Relaxed structures from a DFT study of Si substituting for Mo at the coincidence interface of tetragonal MoSi2(110) with Ru(0001)

They can include metastable forms and reference structures, such as a clean host or a free molecule. Learned potentials proposed many of the starting structures, and made any amorphous part.

A periodic cell (Mo41Ru76Si85), relaxed in r2SCAN with the first 40 atoms held:
202
Lattice="11.2827 3.9183 0 2.2264 11.755 0 -0.1415 0.4858 22.0889" pbc="T T T"
Ru 4.517 6.763 18.339
Ru 7.718 11.385 18.328
Ru 2.118 11.882 18.348
Ru 8.414 4.146 18.404
Ru 5.794 4.339 18.433
Ru 3.049 4.601 18.406
Ru 10.044 6.391 18.44
Ru 10.327 11.201 18.42
Ru 9.198 13.716 18.431
Ru 4.152 2.087 18.53
Ru 1.459 2.294 18.458
Ru 1.868 7.049 18.457
Ru 11.603 8.72 18.48
Ru 8.821 8.961 18.473
Ru 7.291 6.722 18.571
Ru 6.128 9.218 18.63
Ru 3.401 9.275 18.559
Ru 4.854 11.588 18.589
Ru 11.992 13.379 18.613
Si 0.218 2.161 20.59
Si 4.746 4.825 20.564
Si 9.343 4.796 20.554
Si 2.537 6.048 20.6
Si 4.74 10 20.601
Si 9.266 10.03 20.606
Si 9.257 12.56 20.561
Mo 2.497 3.477 20.746
Mo 4.809 7.426 20.72
Si 2.464 8.647 20.668
Si 7.117 8.63 20.689
Mo 2.495 11.251 20.725
Mo 6.958 11.342 20.727
Mo 11.532 11.267 20.733
Si 4.717 12.712 20.682
Si 4.84 2.19 20.785
Mo 7.038 3.479 20.784
Si 7.064 5.976 20.786
Mo 9.29 7.379 20.767
Si 11.446 14.008 20.783
Si 11.501 8.676 20.881
Si 3.804 6.252 0.837
Si 6.028 10.162 0.841
Si 3.758 11.452 0.848
Si 8.268 11.463 0.842
Si 1.532 2.322 0.871
Si 6.074 2.336 0.901
Si 3.788 3.627 0.861
Si 8.314 3.624 0.868
Mo 1.542 4.939 0.889
Mo 6.042 4.941 0.896
Mo 10.573 4.926 0.899
Si 8.319 6.24 0.884
Si 1.513 7.538 0.862
Si 6.041 7.548 0.864
Si 10.53 7.53 0.919
Mo 3.784 8.845 0.874
Mo 8.286 8.865 0.88
Si 10.554 10.163 0.859
Mo 6.013 12.776 0.883
Mo 10.542 12.753 0.888
Si 12.817 14.074 0.876
Si 0.405 1.647 3.135
Mo 2.67 2.968 3.15
Si 4.934 4.283 3.143
Si 9.46 4.276 3.139
Si 2.659 5.574 3.141
Si 7.165 5.574 3.135
Mo 4.917 6.889 3.148
Si 2.672 8.197 3.117
Si 7.185 8.202 3.125
Si 11.71 8.2 3.142
Si 4.899 9.49 3.116
Si 9.417 9.494 3.131
Mo 2.653 10.797 3.15
Mo 7.163 10.805 3.143
Mo 11.685 10.803 3.147
Si 4.912 12.116 3.137
Si 9.429 12.116 3.135
Si 7.141 13.41 3.139
Si 11.663 13.406 3.128
Mo 7.189 2.969 3.154
Mo 9.435 6.885 3.156
Si 1.563 2.313 5.41
Si 6.078 2.321 5.41
Si 3.787 3.607 5.412
Si 8.31 3.61 5.406
Mo 1.539 4.925 5.404
Mo 6.051 4.936 5.415
Mo 10.587 4.901 5.418
Si 3.802 6.23 5.401
Si 8.33 6.226 5.405
Si 1.516 7.519 5.383
Si 6.041 7.525 5.391
Si 10.561 7.518 5.407
Mo 3.789 8.837 5.422
Mo 8.307 8.842 5.396
Si 6.066 10.162 5.385
Si 10.577 10.151 5.402
Si 3.774 11.444 5.41
Si 8.288 11.447 5.396
Mo 6.038 12.753 5.406
Mo 10.557 12.753 5.405
Si 12.821 14.067 5.399
Mo 7.202 2.964 7.649
Mo 9.457 6.861 7.645
Si 2.644 8.161 7.607
Si 7.219 8.179 7.631
Si 4.961 9.495 7.585
Si 9.432 9.478 7.645
Si 0.432 1.652 7.695
Mo 2.678 2.958 7.652
Si 4.943 4.262 7.673
Si 9.467 4.263 7.692
Si 2.663 5.545 7.705
Si 7.196 5.557 7.675
Mo 4.906 6.905 7.708
Si 11.704 8.167 7.66
Mo 2.691 10.748 7.726
Mo 7.15 10.786 7.676
Mo 11.727 10.797 7.683
Si 4.923 12.119 7.703
Si 9.426 12.105 7.667
Si 7.156 13.412 7.663
Si 11.667 13.399 7.662
Si 6.216 7.434 9.818
Mo 8.335 8.83 9.841
Si 3.817 8.861 9.786
Si 10.518 10.194 9.846
Mo 10.546 12.726 9.846
Mo 1.51 4.834 9.889
Mo 6.069 4.93 9.871
Mo 10.618 4.891 9.883
Si 10.487 7.575 9.909
Mo 6.053 12.827 9.894
Si 8.377 13.976 9.857
Si 12.636 14.13 9.928
Si 1.565 2.297 10.047
Si 3.857 3.629 9.973
Si 3.784 6.184 10.021
Si 6.244 10.189 10.03
Si 3.803 11.445 9.967
Si 8.297 3.678 10.075
Si 8.361 6.172 10.054
Si 1.452 7.372 10.148
Si 8.302 11.436 10.085
Ru 3.222 7.746 11.831
Ru 4.738 10.059 11.783
Ru 5.552 2.86 12.012
Ru 11.422 7.04 11.988
Ru 2.861 3.05 12.064
Ru 10.229 9.546 12.107
Ru 3.573 12.499 12.118
Ru 7.209 5.064 12.221
Ru 4.414 5.266 12.177
Ru 8.716 7.3 12.174
Ru 5.955 7.555 12.174
Ru 7.518 9.863 12.195
Ru 2.052 10.263 12.18
Ru 11.731 11.916 12.229
Ru 9.131 12.11 12.241
Ru 10.578 14.292 12.193
Ru 9.824 4.874 12.301
Ru 1.721 5.546 12.266
Ru 6.385 12.217 12.276
Ru 4.519 6.879 14.215
Ru 11.563 8.695 14.238
Ru 6.058 9.138 14.244
Ru 3.388 9.325 14.232
Ru 10.373 11.129 14.25
Ru 4.886 11.567 14.233
Ru 4.193 2.103 14.251
Ru 1.472 2.324 14.261
Ru 5.77 4.362 14.281
Ru 2.988 4.567 14.266
Ru 10.04 6.477 14.267
Ru 7.275 6.675 14.253
Ru 1.845 7.105 14.302
Ru 8.825 8.908 14.293
Ru 7.638 11.381 14.338
Ru 2.164 11.819 14.271
Ru 11.942 13.465 14.28
Ru 9.133 13.715 14.266
Ru 8.44 4.155 14.351
Ru 2.893 3 16.345
Ru 9.887 4.88 16.3
Ru 4.443 5.252 16.268
Ru 3.264 7.785 16.341
Ru 4.778 10.014 16.347
Ru 11.785 11.871 16.341
Ru 9.1 12.105 16.284
Ru 3.607 12.48 16.346
Ru 5.59 2.786 16.375
Ru 7.158 5.128 16.389
Ru 1.705 5.497 16.372
Ru 11.464 7.131 16.378
Ru 8.714 7.34 16.357
Ru 5.965 7.563 16.378
Ru 10.255 9.582 16.384
Ru 7.488 9.778 16.363
Ru 2.081 10.216 16.381
Ru 6.304 12.278 16.386
Ru 10.638 14.303 16.381

A periodic cell (Mo41Ru76Si85), relaxed in r2SCAN with the first 40 atoms held:
202
Lattice="11.2827 3.9183 0 2.2264 11.755 0 -0.1415 0.4858 22.0889" pbc="T T T"
Ru 4.517 6.763 18.339
Ru 7.718 11.385 18.328
Ru 2.118 11.882 18.348
Ru 8.414 4.146 18.404
Ru 5.794 4.339 18.433
Ru 3.049 4.601 18.406
Ru 10.044 6.391 18.44
Ru 10.327 11.201 18.42
Ru 9.198 13.716 18.431
Ru 4.152 2.087 18.53
Ru 1.459 2.294 18.458
Ru 1.868 7.049 18.457
Ru 11.603 8.72 18.48
Ru 8.821 8.961 18.473
Ru 7.291 6.722 18.571
Ru 6.128 9.218 18.63
Ru 3.401 9.275 18.559
Ru 4.854 11.588 18.589
Ru 11.992 13.379 18.613
Si 0.218 2.161 20.59
Si 4.746 4.825 20.564
Si 9.343 4.796 20.554
Si 2.537 6.048 20.6
Si 4.74 10 20.601
Si 9.266 10.03 20.606
Si 9.257 12.56 20.561
Mo 2.497 3.477 20.746
Mo 4.809 7.426 20.72
Si 2.464 8.647 20.668
Si 7.117 8.63 20.689
Mo 2.495 11.251 20.725
Mo 6.958 11.342 20.727
Mo 11.532 11.267 20.733
Si 4.717 12.712 20.682
Si 4.84 2.19 20.785
Mo 7.038 3.479 20.784
Si 7.064 5.976 20.786
Mo 9.29 7.379 20.767
Si 11.446 14.008 20.783
Si 11.501 8.676 20.881
Si 3.792 6.258 0.838
Si 6.016 10.168 0.844
Si 8.257 11.469 0.845
Si 1.52 2.329 0.872
Si 6.062 2.341 0.9
Si 3.777 3.634 0.862
Si 8.304 3.63 0.869
Mo 1.53 4.945 0.888
Mo 6.031 4.947 0.893
Mo 10.561 4.933 0.895
Si 8.306 6.248 0.885
Si 1.502 7.544 0.866
Si 10.518 7.538 0.92
Si 6.03 7.555 0.866
Mo 3.772 8.851 0.873
Mo 8.274 8.871 0.876
Si 10.542 10.168 0.861
Si 3.747 11.459 0.85
Mo 6.001 12.782 0.879
Mo 10.53 12.758 0.884
Si 12.805 14.081 0.877
Si 0.382 1.663 3.136
Mo 2.648 2.98 3.146
Mo 7.169 2.979 3.147
Si 4.913 4.294 3.141
Si 9.437 4.292 3.137
Si 2.635 5.587 3.145
Si 7.146 5.586 3.133
Mo 4.899 6.899 3.145
Si 2.649 8.209 3.126
Si 7.163 8.217 3.13
Si 11.686 8.212 3.144
Si 4.878 9.504 3.126
Si 9.391 9.507 3.139
Mo 2.629 10.814 3.144
Mo 7.142 10.818 3.141
Mo 11.659 10.813 3.147
Si 4.891 12.127 3.136
Si 9.406 12.125 3.134
Si 7.121 13.422 3.139
Si 11.642 13.416 3.129
Mo 9.411 6.901 3.152
Si 1.529 2.334 5.41
Si 6.049 2.337 5.405
Si 3.756 3.626 5.41
Si 8.281 3.628 5.398
Mo 1.506 4.94 5.405
Mo 6.028 4.941 5.4
Mo 10.543 4.944 5.411
Si 3.77 6.249 5.398
Si 8.291 6.249 5.405
Si 1.492 7.541 5.401
Si 6.001 7.541 5.397
Si 10.526 7.542 5.414
Mo 3.759 8.852 5.399
Mo 8.277 8.856 5.416
Si 6.024 10.17 5.402
Si 10.544 10.169 5.409
Si 3.74 11.463 5.4
Si 8.256 11.463 5.398
Mo 6.007 12.77 5.406
Mo 10.522 12.773 5.397
Si 12.794 14.086 5.398
Mo 7.162 2.994 7.649
Si 11.627 13.409 7.636
Si 0.399 1.665 7.69
Mo 2.633 2.992 7.658
Si 4.903 4.291 7.663
Si 9.436 4.273 7.682
Si 2.618 5.578 7.697
Si 7.154 5.583 7.673
Mo 4.884 6.896 7.659
Mo 9.411 6.89 7.69
Si 2.63 8.202 7.673
Si 7.149 8.216 7.65
Si 11.657 8.19 7.674
Si 4.888 9.516 7.662
Si 9.376 9.521 7.68
Mo 2.633 10.8 7.652
Mo 7.129 10.831 7.666
Mo 11.64 10.796 7.67
Si 4.875 12.138 7.682
Si 9.377 12.129 7.671
Si 7.11 13.443 7.654
Si 6.007 7.519 9.793
Mo 10.498 12.758 9.836
Si 8.313 14.017 9.838
Si 12.715 14.036 9.844
Mo 1.458 4.897 9.896
Mo 10.602 4.88 9.882
Mo 6.03 4.959 9.879
Mo 3.789 8.849 9.869
Si 8.242 8.758 9.908
Si 10.598 10.291 9.929
Mo 5.983 12.852 9.881
Si 1.528 2.333 10.031
Si 3.8 3.695 9.95
Si 8.322 6.057 10.029
Si 3.73 6.261 10.041
Si 10.451 7.526 9.967
Si 5.997 10.259 10.031
Si 3.755 11.369 9.951
Si 8.299 3.626 10.056
Si 1.559 7.512 10.069
Si 8.156 11.523 10.092
Ru 7.544 9.843 11.91
Ru 5.594 2.87 12.034
Ru 11.461 7.057 12.04
Ru 8.738 7.341 11.977
Ru 3.658 12.5 12.031
Ru 2.889 3.058 12.055
Ru 10.309 9.555 12.139
Ru 2.136 10.247 12.088
Ru 7.23 5.046 12.215
Ru 4.431 5.281 12.177
Ru 5.975 7.539 12.18
Ru 3.245 7.73 12.22
Ru 4.811 10.024 12.188
Ru 11.771 11.906 12.177
Ru 9.155 12.106 12.228
Ru 10.593 14.289 12.197
Ru 9.843 4.866 12.28
Ru 1.777 5.558 12.286
Ru 6.381 12.211 12.255
Ru 4.207 2.104 14.242
Ru 10.034 6.48 14.235
Ru 7.319 6.68 14.247
Ru 11.586 8.695 14.247
Ru 6.118 9.134 14.244
Ru 2.187 11.809 14.24
Ru 9.151 13.703 14.249
Ru 1.492 2.315 14.257
Ru 8.465 4.15 14.345
Ru 5.785 4.373 14.29
Ru 3.016 4.556 14.27
Ru 4.57 6.85 14.252
Ru 1.832 7.094 14.345
Ru 8.837 8.91 14.254
Ru 3.376 9.336 14.28
Ru 10.394 11.132 14.251
Ru 7.661 11.35 14.297
Ru 4.909 11.605 14.274
Ru 11.967 13.462 14.257
Ru 2.902 2.992 16.346
Ru 9.903 4.877 16.293
Ru 4.457 5.241 16.282
Ru 8.728 7.346 16.345
Ru 7.517 9.779 16.349
Ru 9.097 12.098 16.274
Ru 3.607 12.484 16.347
Ru 5.603 2.783 16.37
Ru 7.179 5.131 16.385
Ru 1.717 5.483 16.378
Ru 11.468 7.127 16.37
Ru 5.993 7.56 16.38
Ru 3.277 7.775 16.357
Ru 10.254 9.581 16.382
Ru 4.799 10.013 16.37
Ru 2.077 10.23 16.379
Ru 11.784 11.879 16.351
Ru 6.33 12.276 16.374
Ru 10.646 14.299 16.374

A periodic cell (Mo41Ru76Si85), relaxed in r2SCAN with the first 40 atoms held:
202
Lattice="11.2827 3.9183 0 2.2264 11.755 0 -0.1415 0.4858 22.0889" pbc="T T T"
Ru 4.517 6.763 18.339
Ru 7.718 11.385 18.328
Ru 2.118 11.882 18.348
Ru 8.414 4.146 18.404
Ru 5.794 4.339 18.433
Ru 3.049 4.601 18.406
Ru 10.044 6.391 18.44
Ru 10.327 11.201 18.42
Ru 9.198 13.716 18.431
Ru 4.152 2.087 18.53
Ru 1.459 2.294 18.458
Ru 1.868 7.049 18.457
Ru 11.603 8.72 18.48
Ru 8.821 8.961 18.473
Ru 7.291 6.722 18.571
Ru 6.128 9.218 18.63
Ru 3.401 9.275 18.559
Ru 4.854 11.588 18.589
Ru 11.992 13.379 18.613
Si 0.218 2.161 20.59
Si 4.746 4.825 20.564
Si 9.343 4.796 20.554
Si 2.537 6.048 20.6
Si 4.74 10 20.601
Si 9.266 10.03 20.606
Si 9.257 12.56 20.561
Mo 2.497 3.477 20.746
Mo 4.809 7.426 20.72
Si 2.464 8.647 20.668
Si 7.117 8.63 20.689
Mo 2.495 11.251 20.725
Mo 6.958 11.342 20.727
Mo 11.532 11.267 20.733
Si 4.717 12.712 20.682
Si 4.84 2.19 20.785
Mo 7.038 3.479 20.784
Si 7.064 5.976 20.786
Mo 9.29 7.379 20.767
Si 11.446 14.008 20.783
Si 11.501 8.676 20.881
Si 3.792 6.256 0.838
Si 6.016 10.167 0.842
Si 3.747 11.458 0.849
Si 8.257 11.468 0.843
Si 1.52 2.328 0.872
Si 6.063 2.34 0.901
Si 3.776 3.633 0.863
Si 8.303 3.629 0.87
Mo 1.531 4.944 0.888
Mo 6.031 4.945 0.893
Mo 10.561 4.931 0.896
Si 8.306 6.246 0.885
Si 1.503 7.542 0.865
Si 10.518 7.536 0.92
Si 6.03 7.552 0.866
Mo 3.773 8.849 0.873
Mo 8.274 8.87 0.877
Si 10.543 10.167 0.861
Mo 6.001 12.782 0.88
Mo 10.529 12.757 0.882
Si 12.806 14.08 0.874
Si 0.381 1.659 3.134
Mo 2.647 2.981 3.149
Mo 7.168 2.976 3.149
Si 4.913 4.289 3.145
Si 9.435 4.287 3.138
Si 2.633 5.586 3.146
Si 7.145 5.579 3.136
Mo 4.897 6.891 3.146
Si 2.65 8.205 3.124
Si 7.161 8.211 3.127
Si 11.686 8.212 3.145
Si 4.877 9.499 3.124
Si 9.395 9.505 3.131
Mo 2.627 10.808 3.144
Mo 7.143 10.816 3.14
Mo 11.661 10.812 3.144
Si 4.89 12.127 3.135
Si 9.41 12.126 3.135
Si 7.12 13.422 3.137
Si 11.641 13.413 3.12
Mo 9.411 6.897 3.153
Si 1.526 2.334 5.409
Si 6.044 2.329 5.412
Si 3.753 3.623 5.418
Si 8.286 3.618 5.408
Mo 1.498 4.95 5.415
Mo 6.033 4.919 5.417
Mo 10.545 4.929 5.404
Si 3.772 6.243 5.396
Si 8.295 6.24 5.405
Si 1.49 7.545 5.397
Si 6.001 7.533 5.396
Si 10.525 7.535 5.413
Mo 3.754 8.851 5.4
Mo 8.272 8.853 5.394
Si 6.022 10.169 5.393
Si 10.539 10.165 5.406
Si 3.744 11.462 5.395
Si 8.245 11.456 5.389
Mo 6.006 12.77 5.401
Mo 10.52 12.771 5.403
Si 12.795 14.083 5.398
Mo 4.873 6.891 7.646
Si 7.166 8.202 7.613
Mo 2.634 10.805 7.646
Si 9.384 12.118 7.576
Si 0.393 1.673 7.684
Mo 7.168 2.95 7.71
Mo 2.632 2.984 7.657
Si 4.897 4.285 7.68
Si 9.427 4.281 7.697
Si 2.616 5.575 7.704
Si 7.149 5.579 7.68
Mo 9.417 6.872 7.654
Si 2.623 8.191 7.676
Si 11.653 8.192 7.682
Si 4.886 9.503 7.654
Si 9.387 9.483 7.666
Mo 7.15 10.833 7.673
Mo 11.628 10.828 7.695
Si 4.88 12.135 7.675
Si 7.103 13.436 7.684
Si 11.631 13.41 7.672
Si 6.053 7.518 9.753
Mo 8.253 8.82 9.834
Si 12.85 14.135 9.831
Mo 1.464 4.896 9.893
Mo 10.597 4.916 9.889
Mo 6.024 4.958 9.879
Si 10.443 7.616 9.941
Mo 3.764 8.844 9.867
Si 10.435 10.342 9.868
Si 3.809 11.388 9.941
Mo 5.957 12.835 9.888
Si 8.356 13.918 9.895
Si 1.526 2.333 10.028
Si 3.796 3.672 9.96
Si 8.274 6.249 10.028
Si 3.776 6.251 10.041
Si 8.294 3.809 10.109
Si 1.624 7.406 10.107
Si 5.977 10.042 10.06
Si 7.941 11.311 10.08
Si 10.819 12.945 10.139
Ru 9.216 12.15 11.766
Ru 5.594 2.878 12.024
Ru 11.455 7.056 12.001
Ru 10.285 9.509 12.008
Ru 3.656 12.501 12.035
Ru 2.896 3.039 12.074
Ru 2.126 10.235 12.119
Ru 7.225 5.071 12.221
Ru 4.433 5.276 12.181
Ru 8.743 7.297 12.165
Ru 5.976 7.542 12.165
Ru 3.254 7.731 12.23
Ru 7.528 9.849 12.184
Ru 4.81 10.036 12.188
Ru 11.845 11.895 12.175
Ru 10.632 14.37 12.184
Ru 9.859 4.87 12.296
Ru 1.773 5.553 12.288
Ru 6.39 12.218 12.273
Ru 4.221 2.103 14.242
Ru 11.574 8.702 14.23
Ru 10.362 11.157 14.196
Ru 2.196 11.805 14.249
Ru 9.162 13.66 14.212
Ru 1.487 2.323 14.257
Ru 8.463 4.15 14.343
Ru 5.788 4.366 14.284
Ru 3.016 4.554 14.275
Ru 10.062 6.474 14.265
Ru 7.308 6.681 14.264
Ru 4.58 6.847 14.261
Ru 1.828 7.094 14.339
Ru 8.846 8.926 14.262
Ru 6.094 9.126 14.261
Ru 3.381 9.336 14.29
Ru 7.701 11.383 14.299
Ru 4.903 11.608 14.277
Ru 11.956 13.461 14.273
Ru 2.907 2.993 16.345
Ru 9.905 4.874 16.295
Ru 4.461 5.234 16.283
Ru 11.777 11.873 16.34
Ru 9.109 12.1 16.268
Ru 5.616 2.776 16.364
Ru 7.176 5.129 16.388
Ru 1.713 5.482 16.376
Ru 11.471 7.133 16.375
Ru 8.735 7.348 16.352
Ru 5.989 7.559 16.392
Ru 3.274 7.771 16.361
Ru 10.26 9.595 16.374
Ru 7.515 9.787 16.36
Ru 4.795 10.018 16.373
Ru 2.073 10.227 16.383
Ru 6.334 12.281 16.373
Ru 3.611 12.485 16.351
Ru 10.64 14.296 16.371

A periodic cell (Mo41Ru76Si85), relaxed in r2SCAN with the first 40 atoms held:
202
Lattice="11.2827 3.9183 0 2.2264 11.755 0 -0.1415 0.4858 22.0889" pbc="T T T"
Ru 4.517 6.763 18.339
Ru 7.718 11.385 18.328
Ru 2.118 11.882 18.348
Ru 8.414 4.146 18.404
Ru 5.794 4.339 18.433
Ru 3.049 4.601 18.406
Ru 10.044 6.391 18.44
Ru 10.327 11.201 18.42
Ru 9.198 13.716 18.431
Ru 4.152 2.087 18.53
Ru 1.459 2.294 18.458
Ru 1.868 7.049 18.457
Ru 11.603 8.72 18.48
Ru 8.821 8.961 18.473
Ru 7.291 6.722 18.571
Ru 6.128 9.218 18.63
Ru 3.401 9.275 18.559
Ru 4.854 11.588 18.589
Ru 11.992 13.379 18.613
Si 0.218 2.161 20.59
Si 4.746 4.825 20.564
Si 9.343 4.796 20.554
Si 2.537 6.048 20.6
Si 4.74 10 20.601
Si 9.266 10.03 20.606
Si 9.257 12.56 20.561
Mo 2.497 3.477 20.746
Mo 4.809 7.426 20.72
Si 2.464 8.647 20.668
Si 7.117 8.63 20.689
Mo 2.495 11.251 20.725
Mo 6.958 11.342 20.727
Mo 11.532 11.267 20.733
Si 4.717 12.712 20.682
Si 4.84 2.19 20.785
Mo 7.038 3.479 20.784
Si 7.064 5.976 20.786
Mo 9.29 7.379 20.767
Si 11.446 14.008 20.783
Si 11.501 8.676 20.881
Si 3.797 6.259 0.838
Si 6.02 10.169 0.842
Si 3.752 11.461 0.849
Si 8.262 11.471 0.842
Si 1.525 2.329 0.872
Si 6.067 2.342 0.9
Si 3.782 3.634 0.862
Si 8.309 3.632 0.868
Mo 1.536 4.946 0.883
Mo 6.036 4.947 0.889
Mo 10.566 4.934 0.892
Si 8.311 6.248 0.884
Si 1.509 7.546 0.863
Si 10.524 7.539 0.919
Si 6.036 7.556 0.865
Mo 3.778 8.852 0.868
Mo 8.279 8.873 0.872
Si 10.547 10.169 0.86
Mo 6.006 12.783 0.877
Mo 10.535 12.759 0.88
Si 12.81 14.082 0.875
Si 0.392 1.664 3.134
Mo 2.658 2.982 3.141
Mo 7.178 2.98 3.142
Si 4.922 4.295 3.141
Si 9.447 4.293 3.135
Si 2.645 5.589 3.142
Si 7.154 5.587 3.132
Mo 4.906 6.9 3.138
Mo 9.421 6.901 3.147
Si 2.66 8.211 3.122
Si 7.17 8.216 3.126
Si 11.697 8.214 3.142
Si 4.888 9.505 3.124
Si 9.405 9.509 3.128
Mo 2.639 10.814 3.14
Mo 7.151 10.82 3.135
Mo 11.672 10.816 3.137
Si 4.899 12.13 3.137
Si 9.416 12.128 3.128
Si 7.129 13.425 3.137
Si 11.652 13.419 3.122
Si 1.542 2.334 5.413
Si 6.057 2.341 5.403
Si 3.768 3.629 5.412
Si 8.296 3.632 5.397
Mo 1.524 4.94 5.397
Mo 6.041 4.942 5.395
Mo 10.561 4.936 5.401
Si 8.308 6.249 5.402
Si 3.786 6.25 5.394
Si 1.51 7.544 5.39
Si 6.016 7.544 5.393
Si 10.542 7.541 5.408
Mo 3.77 8.858 5.396
Mo 8.292 8.858 5.386
Si 6.037 10.176 5.402
Si 10.559 10.168 5.397
Si 3.754 11.464 5.406
Si 8.26 11.463 5.383
Mo 6.016 12.78 5.398
Mo 10.535 12.778 5.391
Si 12.811 14.091 5.391
Si 7.192 8.221 7.614
Mo 7.15 10.827 7.643
Mo 11.675 10.812 7.643
Si 9.4 12.126 7.613
Si 11.65 13.418 7.613
Si 0.407 1.67 7.696
Mo 2.652 2.986 7.672
Mo 7.177 2.996 7.651
Si 4.921 4.294 7.669
Si 9.448 4.286 7.691
Si 2.632 5.582 7.697
Si 7.165 5.589 7.67
Mo 4.894 6.897 7.652
Mo 9.434 6.885 7.66
Si 2.644 8.206 7.677
Si 11.678 8.205 7.669
Si 4.901 9.508 7.666
Si 9.412 9.514 7.651
Mo 2.635 10.802 7.676
Si 4.902 12.134 7.691
Si 7.134 13.434 7.663
Si 6.081 7.57 9.748
Ru 10.531 12.774 9.677
Mo 8.301 8.89 9.834
Si 8.39 13.973 9.843
Mo 1.48 4.905 9.903
Mo 10.603 4.896 9.898
Mo 6.042 4.977 9.881
Si 10.46 7.617 9.924
Mo 3.788 8.845 9.882
Si 10.509 10.332 9.855
Si 3.794 11.365 9.947
Mo 6.038 12.832 9.886
Si 12.672 14.03 9.872
Si 1.538 2.333 10.027
Si 3.82 3.682 9.964
Si 8.304 3.71 10.046
Si 8.302 6.223 10.019
Si 3.763 6.279 10.024
Si 1.559 7.492 10.047
Si 6.065 10.155 10.036
Si 8.213 11.449 10.058
Ru 5.529 2.898 11.971
Ru 11.412 7.021 12
Ru 10.287 9.442 12.004
Ru 3.693 12.495 12.031
Ru 2.873 3.035 12.073
Ru 5.947 7.561 12.144
Ru 2.113 10.239 12.087
Ru 11.737 11.9 12.116
Ru 10.565 14.263 12.118
Ru 7.209 5.033 12.21
Ru 4.415 5.278 12.163
Ru 8.714 7.285 12.152
Ru 3.203 7.73 12.223
Ru 7.56 9.88 12.162
Ru 4.828 10.044 12.163
Ru 9.815 4.841 12.286
Ru 1.744 5.567 12.29
Ru 6.402 12.225 12.28
Si 9.175 12.105 12.374
Ru 4.208 2.109 14.248
Ru 10.043 6.463 14.25
Ru 7.29 6.666 14.246
Ru 4.563 6.852 14.244
Ru 11.574 8.687 14.241
Ru 6.094 9.131 14.25
Ru 2.184 11.8 14.233
Ru 11.938 13.454 14.228
Ru 1.479 2.313 14.254
Ru 8.444 4.128 14.333
Ru 5.773 4.365 14.273
Ru 3 4.557 14.265
Ru 1.804 7.095 14.336
Ru 8.846 8.915 14.254
Ru 3.373 9.337 14.273
Ru 10.386 11.111 14.27
Ru 7.681 11.379 14.341
Ru 4.9 11.6 14.275
Ru 9.146 13.7 14.281
Ru 2.897 2.993 16.344
Ru 9.898 4.868 16.284
Ru 4.451 5.24 16.277
Ru 8.722 7.34 16.344
Ru 9.099 12.096 16.294
Ru 3.603 12.48 16.349
Ru 5.591 2.787 16.38
Ru 7.17 5.119 16.385
Ru 1.708 5.486 16.378
Ru 11.464 7.123 16.374
Ru 5.983 7.553 16.384
Ru 3.268 7.77 16.352
Ru 10.255 9.566 16.391
Ru 7.511 9.771 16.368
Ru 4.792 10.014 16.365
Ru 2.061 10.224 16.371
Ru 11.793 11.887 16.355
Ru 6.316 12.283 16.386
Ru 10.655 14.3 16.38
